Relaxed structures: Pnma BaCu2S2(100) on P6222 CrSi2(10-10)

2 cells of BaCu2S2(100) on 3 of CrSi2(10-10), with [010] along [1-21-3]; the film is strained by +4.4% and −4.3% in the plane and +0.3% along its normal. The learned potential PET-MAD placed the film on the substrate, for up to three pairs of terminations. DFT then relaxed up to 6 Å on each side of the interface, with the rest of the substrate held and the rest of the film rigid, and the same atoms of each slab alone.

The interface (20 Ba, 54 Cr, 40 Cu, 40 S and 108 Si atoms), relaxed in r2SCAN+rVV10:
262
Lattice="4.3608 6.3101 0 -8.7215 6.3101 0 0 0 60.48" pbc="T T F"
Cr -7.612 6.338 7.431
Cr -3.251 6.338 7.431
Cr 1.11 6.338 7.431
Si -2.215 2.088 7.839
Si -6.576 8.398 7.839
Si -2.215 8.398 7.839
Si -3.469 4.188 8.337
Si 0.892 4.188 8.337
Si -3.469 10.498 8.337
Si -5.408 6.318 8.377
Si -1.047 6.318 8.377
Si 3.314 6.318 8.377
Cr -0.023 2.137 9.193
Cr -4.383 8.447 9.193
Cr -0.023 8.447 9.193
Si -7.596 6.266 9.736
Si -3.236 6.266 9.736
Si 1.125 6.266 9.736
Si -5.481 4.228 9.811
Si -1.12 4.228 9.811
Si -5.481 10.538 9.811
Si -2.189 2.101 10.351
Si -6.55 8.411 10.351
Si -2.189 8.411 10.351
Cr -3.273 4.21 11.085
Cr 1.088 4.21 11.085
Cr -5.445 6.309 11.066
Cr -1.084 6.309 11.066
Cr 3.277 6.309 11.066
Cr -3.273 10.52 11.085
Si -0.005 2.105 11.661
Si -4.366 8.415 11.661
Si -0.005 8.415 11.661
Si -5.443 4.206 12.307
Si -1.082 4.206 12.307
Si -7.638 6.316 12.285
Si -3.277 6.316 12.285
Si 1.084 6.316 12.285
Si -5.443 10.516 12.307
Cr -2.18 2.103 12.935
Cr -6.541 8.414 12.935
Cr -2.18 8.414 12.935
Si -3.274 4.207 13.563
Si 1.087 4.207 13.563
Si -5.448 6.31 13.563
Si -1.087 6.31 13.563
Si 3.274 6.31 13.563
Si -3.274 10.517 13.563
Si 0 2.103 14.19
Si -4.361 8.414 14.19
Si 0 8.414 14.19
Cr -5.451 4.207 14.824
Cr -1.09 4.207 14.824
Cr -7.631 6.31 14.824
Cr -3.271 6.31 14.824
Cr 1.09 6.31 14.824
Cr -5.451 10.517 14.824
Si -2.18 2.103 15.457
Si -6.541 8.414 15.457
Si -2.18 8.414 15.457
Si -3.267 4.207 16.084
Si 1.093 4.207 16.084
Si -5.454 6.31 16.084
Si -1.093 6.31 16.084
Si 3.267 6.31 16.084
Si -3.267 10.517 16.084
Cr 0 2.103 16.712
Cr -4.361 8.414 16.712
Cr 0 8.414 16.712
Si -5.454 4.207 17.339
Si -1.093 4.207 17.339
Si -7.628 6.31 17.339
Si -3.267 6.31 17.339
Si 1.093 6.31 17.339
Si -5.454 10.517 17.339
Si -2.18 2.103 17.967
Si -6.541 8.414 17.967
Si -2.18 8.414 17.967
Cr -3.271 4.207 18.6
Cr 1.09 4.207 18.6
Cr -5.451 6.31 18.6
Cr -1.09 6.31 18.6
Cr 3.271 6.31 18.6
Cr -3.271 10.517 18.6
Si 0 2.103 19.233
Si -4.361 8.414 19.233
Si 0 8.414 19.233
Si -5.448 4.207 19.861
Si -1.087 4.207 19.861
Si -7.635 6.31 19.861
Si -3.274 6.31 19.861
Si 1.087 6.31 19.861
Si -5.448 10.517 19.861
Cr -2.18 2.103 20.488
Cr -6.541 8.414 20.488
Cr -2.18 8.414 20.488
Si -3.274 4.207 21.116
Si 1.087 4.207 21.116
Si -5.448 6.31 21.116
Si -1.087 6.31 21.116
Si 3.274 6.31 21.116
Si -3.274 10.517 21.116
Si 0 2.103 21.743
Si -4.361 8.414 21.743
Si 0 8.414 21.743
Cr -5.451 4.207 22.377
Cr -1.09 4.207 22.377
Cr -7.631 6.31 22.377
Cr -3.271 6.31 22.377
Cr 1.09 6.31 22.377
Cr -5.451 10.517 22.377
Si -2.18 2.103 23.01
Si -6.541 8.414 23.01
Si -2.18 8.414 23.01
Si -3.267 4.207 23.637
Si 1.093 4.207 23.637
Si -5.454 6.31 23.637
Si -1.093 6.31 23.637
Si 3.267 6.31 23.637
Si -3.267 10.517 23.637
Cr 0 2.11 24.258
Cr -4.36 8.421 24.264
Cr -0.002 8.422 24.259
Si -5.453 4.205 24.897
Si -1.091 4.2 24.898
Si -7.626 6.319 24.866
Si -3.265 6.314 24.873
Si 1.086 6.314 24.894
Si -5.456 10.518 24.893
Si -2.188 2.104 25.515
Si -6.551 8.418 25.529
Si -2.174 8.411 25.537
Cr -5.455 6.317 26.147
Cr -1.093 6.297 26.136
Cr 3.263 6.325 26.129
Cr -3.264 4.207 26.162
Cr 1.094 4.2 26.157
Cr -3.263 10.53 26.157
Si -0.013 2.119 26.832
Si -4.364 8.424 26.794
Si 0.001 8.416 26.832
Si -7.69 6.306 27.335
Si -5.423 4.214 27.433
Si -3.247 6.293 27.353
Si 1.031 6.292 27.395
Si -5.437 10.586 27.424
Si -1.095 4.224 27.454
Cr -2.203 2.091 28.021
Cr -6.549 8.408 28.042
Cr -2.196 8.39 27.984
Si -5.506 6.309 28.673
Si -3.218 10.44 28.745
Si -3.252 4.125 28.815
Si -1.034 6.284 28.799
Si 1.096 4.272 28.872
Si 3.031 6.334 28.862
Si -0.133 2.187 29.326
Si -4.386 8.446 29.255
Si -0.102 8.45 29.351
Cu -7.742 6.276 29.723
Cu -3.319 6.296 29.79
Cr -5.414 10.515 29.793
Cr -5.439 4.244 29.867
Cr -1.106 4.196 29.917
Cu 1.83 7.867 30.509
Cu -6.69 8.529 30.642
Cu 1.277 5.409 31.158
Cu -3.93 8.896 31.533
Cu -0.54 2.261 31.74
S -7.608 6.935 31.894
S -1.809 9.813 31.876
S -5.795 10.212 31.938
S -3.785 6.667 31.982
S -0.601 4.482 32.168
Cu -5.741 5.631 32.385
S 1.89 7.342 32.703
Ba -3.306 3.922 33.54
Ba -1.207 7.212 33.543
Ba -4.426 11.719 34.13
Ba -6.548 8.523 34.231
S -5.744 5.617 34.837
S -3.613 8.832 34.964
Cu -3.935 6.713 35.582
Cu 1.856 7.242 35.641
Cu -1.76 9.873 35.623
Cu -0.296 4.066 35.815
S -0.333 1.713 36.102
S 1.848 4.868 36.102
S -2.181 5.419 36.357
S 0 8.574 36.357
Cu -7.174 6.668 36.764
Cu -4.993 9.824 36.764
Cu -2.226 3.099 36.981
Cu -0.045 6.254 36.981
S -5.406 7.759 37.709
S -3.225 10.914 37.709
Ba -4.592 4.818 38.423
Ba -2.412 7.973 38.423
Ba 0.858 3.241 38.644
Ba 3.038 6.396 38.644
S -2.137 3.027 39.358
S 0.044 6.183 39.358
Cu -5.499 7.83 40.088
Cu -3.318 10.985 40.088
Cu -1.724 5.091 40.306
Cu 0.457 8.246 40.306
S -7.632 6.994 40.71
S -5.451 10.149 40.71
S -3.604 6.447 40.968
S -1.423 9.602 40.968
Cu -0.785 2.04 41.379
Cu 1.395 5.195 41.379
Cu -5.742 5.608 41.591
Cu -3.561 8.763 41.591
S -0.377 4.107 42.318
S 1.803 7.262 42.318
Ba -3.373 3.892 43.03
Ba -1.192 7.047 43.03
Ba -6.643 8.619 43.258
Ba -4.463 11.774 43.258
S -5.83 5.681 43.971
S -3.649 8.836 43.971
Cu -0.288 4.031 44.695
Cu 1.892 7.186 44.695
Cu -4.06 6.768 44.912
Cu -1.88 9.923 44.912
S -0.333 1.713 45.321
S 1.848 4.868 45.321
S -2.181 5.419 45.577
S 0 8.574 45.577
Cu -7.174 6.668 45.984
Cu -4.993 9.824 45.984
Cu -2.226 3.099 46.201
Cu -0.045 6.254 46.201
S -5.406 7.759 46.929
S -3.225 10.914 46.929
Ba -4.592 4.818 47.643
Ba -2.412 7.973 47.643
Ba 0.851 3.245 47.88
Ba 3.031 6.4 47.88
S -2.141 3.027 48.546
S 0.039 6.183 48.546
Cu -5.516 7.84 49.27
Cu -3.336 10.995 49.27
Cu -1.584 4.976 49.592
Cu 0.596 8.131 49.592
S -7.664 7.023 49.955
S -5.484 10.178 49.955
S -3.603 6.449 50.102
S -1.423 9.604 50.102
Cu -0.744 2.033 50.804
Cu 1.436 5.188 50.804
Cu -5.782 5.678 50.804
Cu -3.601 8.833 50.804
S -0.425 4.149 51.635
S 1.755 7.304 51.635
Ba -3.508 3.978 52.113
Ba -1.328 7.133 52.113
Ba -6.457 8.501 52.49
Ba -4.277 11.656 52.49
S -5.786 5.699 53.113
S -3.606 8.854 53.113

The strained slab of Pnma BaCu2S2(100) alone (20 Ba, 40 Cu and 40 S atoms), relaxed in r2SCAN+rVV10:
100
Lattice="4.3608 6.3101 0 -8.7215 6.3101 0 0 0 35.84" pbc="T T F"
Cu -6.783 9.077 6.74
S -7.999 7.281 6.845
Cu -3.206 11.371 6.932
Cu -5.829 6.906 7.107
Cu 0.073 8.611 7.272
S -1.876 9.557 7.379
S -5.33 10.491 7.388
Cu -4.016 8.574 7.649
S -3.832 6.315 7.729
Cu -0.768 2.177 8.056
Cu 1.448 5.184 8.073
S 1.595 7.45 8.331
Cu -5.722 5.043 8.62
S -0.295 4.154 9.038
Ba -1.427 7.148 9.564
Ba -3.211 3.879 9.805
Ba -6.565 8.607 9.917
Ba -4.472 11.854 9.997
S -5.828 5.678 10.798
S -3.698 8.911 10.828
Cu -0.268 4.113 11.395
Cu -1.848 9.919 11.597
Cu -4.06 6.821 11.652
Cu 1.873 7.241 11.731
S -0.342 1.755 12.053
S 1.838 4.91 12.053
S -2.191 5.461 12.308
S -0.01 8.616 12.308
Cu -7.184 6.71 12.715
Cu -5.003 9.866 12.715
Cu -2.235 3.141 12.932
Cu -0.055 6.296 12.932
S -5.416 7.801 13.661
S -3.235 10.956 13.661
Ba -4.602 4.859 14.374
Ba -2.421 8.014 14.374
Ba 0.848 3.283 14.595
Ba 3.028 6.438 14.595
S -2.147 3.069 15.31
S 0.034 6.224 15.31
Cu -5.508 7.872 16.039
Cu -3.328 11.027 16.039
Cu -1.734 5.133 16.257
Cu 0.447 8.288 16.257
S -7.641 7.036 16.662
S -5.461 10.191 16.662
S -3.614 6.489 16.919
S -1.433 9.644 16.919
Cu -0.795 2.082 17.33
Cu 1.385 5.237 17.33
Cu -5.752 5.65 17.543
Cu -3.571 8.805 17.543
S -0.387 4.149 18.269
S 1.793 7.304 18.269
Ba -3.383 3.934 18.981
Ba -1.202 7.089 18.981
Ba -6.653 8.661 19.209
Ba -4.473 11.816 19.209
S -5.839 5.723 19.922
S -3.659 8.878 19.922
Cu -0.298 4.073 20.647
Cu 1.882 7.228 20.647
Cu -4.07 6.81 20.863
Cu -1.889 9.965 20.863
S -0.342 1.755 21.273
S 1.838 4.91 21.273
S -2.191 5.461 21.528
S -0.01 8.616 21.528
Cu -7.184 6.71 21.935
Cu -5.003 9.866 21.935
Cu -2.235 3.141 22.152
Cu -0.055 6.296 22.152
S -5.416 7.801 22.88
S -3.235 10.956 22.88
Ba -4.602 4.859 23.594
Ba -2.421 8.014 23.594
Ba 0.841 3.287 23.831
Ba 3.021 6.442 23.831
S -2.151 3.069 24.497
S 0.029 6.224 24.497
Cu -5.526 7.882 25.221
Cu -3.346 11.037 25.221
Cu -1.594 5.018 25.543
Cu 0.586 8.173 25.543
S -7.674 7.065 25.906
S -5.494 10.22 25.906
S -3.613 6.491 26.053
S -1.433 9.646 26.053
Cu -0.754 2.075 26.755
Cu 1.426 5.23 26.755
Cu -5.792 5.72 26.755
Cu -3.611 8.875 26.755
S -0.435 4.191 27.586
S 1.745 7.346 27.586
Ba -3.518 4.02 28.065
Ba -1.338 7.175 28.065
Ba -6.467 8.543 28.441
Ba -4.287 11.698 28.441
S -5.796 5.741 29.064
S -3.616 8.896 29.064

The interface (20 Ba, 54 Cr, 40 Cu, 40 S and 108 Si atoms), relaxed in r2SCAN+rVV10:
262
Lattice="4.3608 6.3101 0 -8.7215 6.3101 0 0 0 60.48" pbc="T T F"
Cr -7.612 6.338 7.456
Cr -3.251 6.338 7.456
Cr 1.11 6.338 7.456
Si -2.215 2.088 7.864
Si -6.576 8.398 7.864
Si -2.215 8.398 7.864
Si -3.469 4.188 8.362
Si 0.892 4.188 8.362
Si -5.408 6.318 8.402
Si -1.047 6.318 8.402
Si 3.314 6.318 8.402
Si -3.469 10.498 8.362
Cr -0.023 2.137 9.218
Cr -4.383 8.447 9.218
Cr -0.023 8.447 9.218
Si -5.481 4.228 9.836
Si -1.12 4.228 9.836
Si -7.596 6.266 9.761
Si -3.236 6.266 9.761
Si 1.125 6.266 9.761
Si -5.481 10.538 9.836
Si -2.189 2.101 10.376
Si -6.55 8.411 10.376
Si -2.189 8.411 10.376
Cr -3.273 4.21 11.11
Cr 1.088 4.21 11.11
Cr -5.445 6.309 11.091
Cr -1.084 6.309 11.091
Cr 3.277 6.309 11.091
Cr -3.273 10.52 11.11
Si -0.005 2.105 11.686
Si -4.366 8.415 11.686
Si -0.005 8.415 11.686
Si -5.443 4.206 12.332
Si -1.082 4.206 12.332
Si -7.638 6.316 12.31
Si -3.277 6.316 12.31
Si 1.084 6.316 12.31
Si -5.443 10.516 12.332
Cr -2.18 2.103 12.96
Cr -6.541 8.414 12.96
Cr -2.18 8.414 12.96
Si -3.274 4.207 13.588
Si 1.087 4.207 13.588
Si -5.448 6.31 13.588
Si -1.087 6.31 13.588
Si 3.274 6.31 13.588
Si -3.274 10.517 13.588
Si 0 2.103 14.215
Si -4.361 8.414 14.215
Si 0 8.414 14.215
Cr -5.451 4.207 14.849
Cr -1.09 4.207 14.849
Cr -7.631 6.31 14.849
Cr -3.271 6.31 14.849
Cr 1.09 6.31 14.849
Cr -5.451 10.517 14.849
Si -2.18 2.103 15.482
Si -6.541 8.414 15.482
Si -2.18 8.414 15.482
Si -3.267 4.207 16.109
Si 1.093 4.207 16.109
Si -5.454 6.31 16.109
Si -1.093 6.31 16.109
Si 3.267 6.31 16.109
Si -3.267 10.517 16.109
Cr 0 2.103 16.737
Cr -4.361 8.414 16.737
Cr 0 8.414 16.737
Si -5.454 4.207 17.364
Si -1.093 4.207 17.364
Si -7.628 6.31 17.364
Si -3.267 6.31 17.364
Si 1.093 6.31 17.364
Si -5.454 10.517 17.364
Si -2.18 2.103 17.992
Si -6.541 8.414 17.992
Si -2.18 8.414 17.992
Cr -3.271 4.207 18.625
Cr 1.09 4.207 18.625
Cr -5.451 6.31 18.625
Cr -1.09 6.31 18.625
Cr 3.271 6.31 18.625
Cr -3.271 10.517 18.625
Si 0 2.103 19.258
Si -4.361 8.414 19.258
Si 0 8.414 19.258
Si -5.448 4.207 19.886
Si -1.087 4.207 19.886
Si -7.635 6.31 19.886
Si -3.274 6.31 19.886
Si 1.087 6.31 19.886
Si -5.448 10.517 19.886
Cr -2.18 2.103 20.513
Cr -6.541 8.414 20.513
Cr -2.18 8.414 20.513
Si -3.274 4.207 21.141
Si 1.087 4.207 21.141
Si -5.448 6.31 21.141
Si -1.087 6.31 21.141
Si 3.274 6.31 21.141
Si -3.274 10.517 21.141
Si 0 2.103 21.768
Si -4.361 8.414 21.768
Si 0 8.414 21.768
Cr -5.451 4.207 22.401
Cr -1.09 4.207 22.401
Cr -7.631 6.31 22.401
Cr -3.271 6.31 22.401
Cr 1.09 6.31 22.401
Cr -5.451 10.517 22.401
Si -2.18 2.103 23.035
Si -6.541 8.414 23.035
Si -2.18 8.414 23.035
Si -3.267 4.207 23.662
Si 1.093 4.207 23.662
Si -5.454 6.31 23.662
Si -1.093 6.31 23.662
Si 3.267 6.31 23.662
Si -3.267 10.517 23.662
Cr -0.002 2.109 24.285
Cr -4.36 8.417 24.281
Cr 0.004 8.413 24.286
Si -5.453 4.192 24.899
Si -1.093 4.199 24.935
Si -7.631 6.314 24.897
Si -3.264 6.305 24.924
Si 1.09 6.308 24.94
Si -5.455 10.514 24.916
Si -2.185 2.092 25.566
Si -6.561 8.412 25.55
Si -2.162 8.399 25.557
Cr -5.45 6.296 26.138
Cr -3.273 10.514 26.137
Cr -3.261 4.189 26.201
Cr 1.087 4.209 26.184
Cr -1.087 6.293 26.192
Cr 3.26 6.302 26.174
Si -0.012 2.108 26.846
Si -4.37 8.422 26.776
Si 0.013 8.38 26.876
Si -5.444 4.186 27.394
Si -7.655 6.307 27.385
Si -3.297 6.304 27.419
Si -1.056 4.21 27.513
Si 1.047 6.262 27.495
Si -5.489 10.523 27.463
Cr -6.574 8.413 27.979
Cr -2.201 8.361 28.031
Cr -2.203 2.078 28.075
Si -3.3 10.447 28.602
Si -5.543 6.276 28.658
Si -3.303 4.213 28.82
Si 3.213 6.276 28.795
Si -1.15 6.266 28.863
Si 1.168 4.296 29.101
Si -4.423 8.351 29.248
Si -0.006 2.208 29.324
Si -0.048 8.508 29.39
Cr -5.663 4.204 29.718
Cr -1.194 4.119 29.915
Cr -5.253 10.502 29.863
S -3.011 11.162 31.268
S -5.141 8.58 31.412
Ba -4.43 5.591 31.88
Ba -2.042 8.233 31.904
Ba 3.435 6.956 32.153
S -1.902 3.822 32.253
Ba 1.178 3.739 32.54
S 0.526 6.725 33.182
Cu -3.546 2.651 33.287
Cu -1.44 5.62 33.538
Cu -2.884 11.291 33.592
Cu -4.967 8.365 33.759
S -7.078 7.353 34.275
S -0.928 10.073 34.39
S -4.962 10.623 34.368
S -3.159 6.883 34.528
Cu 1.918 5.686 34.972
Cu -0.055 2.299 35.215
Cu -5.279 6.026 35.156
Cu -2.974 9.181 35.155
S 0.228 4.423 35.867
S 2.457 7.649 35.94
Ba -0.564 7.412 36.436
Ba -2.796 4.263 36.517
Ba -6.007 8.985 36.872
Ba -3.848 12.118 36.862
S -5.2 6.027 37.516
S -3.02 9.182 37.516
Cu 0.342 4.379 38.245
Cu 2.523 7.534 38.245
Cu -3.433 7.118 38.463
Cu -1.252 10.273 38.463
S 0.295 2.06 38.867
S 2.475 5.215 38.867
S -1.553 5.762 39.125
S 0.628 8.917 39.125
Cu -6.551 7.014 39.536
Cu -4.371 10.169 39.536
Cu -1.595 3.446 39.749
Cu 0.585 6.601 39.749
S -4.779 8.102 40.475
S -2.599 11.258 40.475
Ba -3.964 5.162 41.187
Ba -1.784 8.317 41.187
Ba 1.487 3.59 41.415
Ba 3.667 6.745 41.415
S -1.507 3.373 42.128
S 0.673 6.528 42.128
Cu -4.868 8.178 42.853
Cu -2.688 11.333 42.853
Cu -1.097 5.441 43.069
Cu 1.084 8.596 43.069
S -7.004 7.341 43.479
S -4.824 10.496 43.479
S -2.976 6.79 43.734
S -0.795 9.945 43.734
Cu -0.163 2.385 44.141
Cu 2.017 5.54 44.141
Cu -5.111 5.955 44.358
Cu -2.931 9.11 44.358
S 0.249 4.45 45.086
S 2.43 7.605 45.086
Ba -2.745 4.236 45.8
Ba -0.565 7.392 45.8
Ba -6.014 8.968 46.02
Ba -3.834 12.123 46.02
S -5.2 6.027 46.735
S -3.02 9.182 46.735
Cu 0.342 4.379 47.465
Cu 2.523 7.534 47.465
Cu -3.433 7.118 47.682
Cu -1.252 10.273 47.682
S 0.295 2.06 48.087
S 2.475 5.215 48.087
S -1.553 5.762 48.345
S 0.628 8.917 48.345
Cu -6.543 6.989 48.715
Cu -4.363 10.144 48.715
Cu -1.599 3.434 48.918
Cu 0.582 6.589 48.918
S -4.804 8.112 49.639
S -2.623 11.267 49.639
Ba -4.007 5.19 50.372
Ba -1.826 8.345 50.372
Ba 1.511 3.559 50.538
Ba 3.691 6.714 50.538
S -1.536 3.42 51.629
S 0.644 6.575 51.629
Cu -4.988 8.22 52.033
Cu -2.807 11.375 52.033
Cu -1.326 5.618 52.272
Cu 0.855 8.774 52.272
S -7.063 7.343 52.723
S -4.883 10.498 52.723
Cu -0.094 2.328 52.877
Cu 2.086 5.483 52.877
S -3.092 6.888 52.955
S -0.912 10.043 52.955
Cu -5.142 5.979 53.194
Cu -2.962 9.134 53.194

The strained slab of Pnma BaCu2S2(100) alone (20 Ba, 40 Cu and 40 S atoms), relaxed in r2SCAN+rVV10:
100
Lattice="4.3608 6.3101 0 -8.7215 6.3101 0 0 0 35.84" pbc="T T F"
S -5.22 8.32 7.014
S -3.047 11.464 7.014
Ba -4.528 5.497 7.488
Ba -2.335 8.642 7.491
Ba 1.243 3.722 8.172
Ba 3.428 6.881 8.17
S -1.882 3.594 8.264
S 0.312 6.74 8.324
Cu -1.527 5.675 9.007
Cu 0.663 8.842 9.008
Cu -5.053 8.236 9.307
Cu -2.879 11.379 9.307
S -3.192 6.897 10.086
S -7.162 7.393 10.054
S -1.009 10.055 10.086
S -4.985 10.55 10.056
Cu -5.273 6.026 10.791
Cu -3.087 9.177 10.791
Cu -0.148 2.336 10.929
Cu 2.02 5.499 10.912
S 0.182 4.439 11.535
S 2.364 7.597 11.535
Ba -2.836 4.243 12.089
Ba -0.653 7.396 12.079
Ba -6.037 8.941 12.56
Ba -3.858 12.093 12.559
S -5.241 6.007 13.161
S -3.061 9.162 13.161
Cu 0.301 4.359 13.89
Cu 2.482 7.514 13.89
Cu -3.474 7.098 14.108
Cu -1.293 10.253 14.108
S 0.254 2.04 14.513
S 2.434 5.195 14.513
S -1.594 5.742 14.77
S 0.587 8.897 14.77
Cu -6.592 6.994 15.181
Cu -4.412 10.149 15.181
Cu -1.636 3.426 15.394
Cu 0.544 6.581 15.394
S -4.82 8.082 16.12
S -2.64 11.238 16.12
Ba -4.005 5.142 16.832
Ba -1.824 8.297 16.832
Ba 1.446 3.57 17.06
Ba 3.627 6.725 17.06
S -1.548 3.353 17.773
S 0.632 6.508 17.773
Cu -4.909 8.158 18.498
Cu -2.728 11.313 18.498
Cu -1.137 5.421 18.714
Cu 1.043 8.576 18.714
S -7.045 7.321 19.124
S -4.865 10.476 19.124
S -3.016 6.77 19.379
S -0.836 9.925 19.379
Cu -0.204 2.366 19.786
Cu 1.977 5.521 19.786
Cu -5.152 5.935 20.003
Cu -2.972 9.09 20.003
S 0.208 4.43 20.731
S 2.389 7.585 20.731
Ba -2.786 4.216 21.445
Ba -0.605 7.372 21.445
Ba -6.055 8.948 21.666
Ba -3.875 12.103 21.666
S -5.241 6.007 22.38
S -3.061 9.162 22.38
Cu 0.301 4.359 23.11
Cu 2.482 7.514 23.11
Cu -3.474 7.098 23.327
Cu -1.293 10.253 23.327
S 0.254 2.04 23.732
S 2.434 5.195 23.732
S -1.594 5.742 23.99
S 0.587 8.897 23.99
Cu -6.584 6.969 24.36
Cu -4.404 10.124 24.36
Cu -1.639 3.414 24.564
Cu 0.541 6.569 24.564
S -4.844 8.092 25.285
S -2.664 11.247 25.285
Ba -4.047 5.17 26.017
Ba -1.867 8.325 26.017
Ba 1.47 3.539 26.183
Ba 3.65 6.694 26.183
S -1.577 3.4 27.274
S 0.604 6.555 27.274
Cu -5.028 8.2 27.678
Cu -2.848 11.355 27.678
Cu -1.367 5.598 27.918
Cu 0.814 8.754 27.918
S -7.104 7.323 28.369
S -4.923 10.478 28.369
Cu -0.135 2.308 28.522
Cu 2.045 5.463 28.522
S -3.133 6.868 28.6
S -0.953 10.023 28.6
Cu -5.183 5.959 28.839
Cu -3.003 9.114 28.839
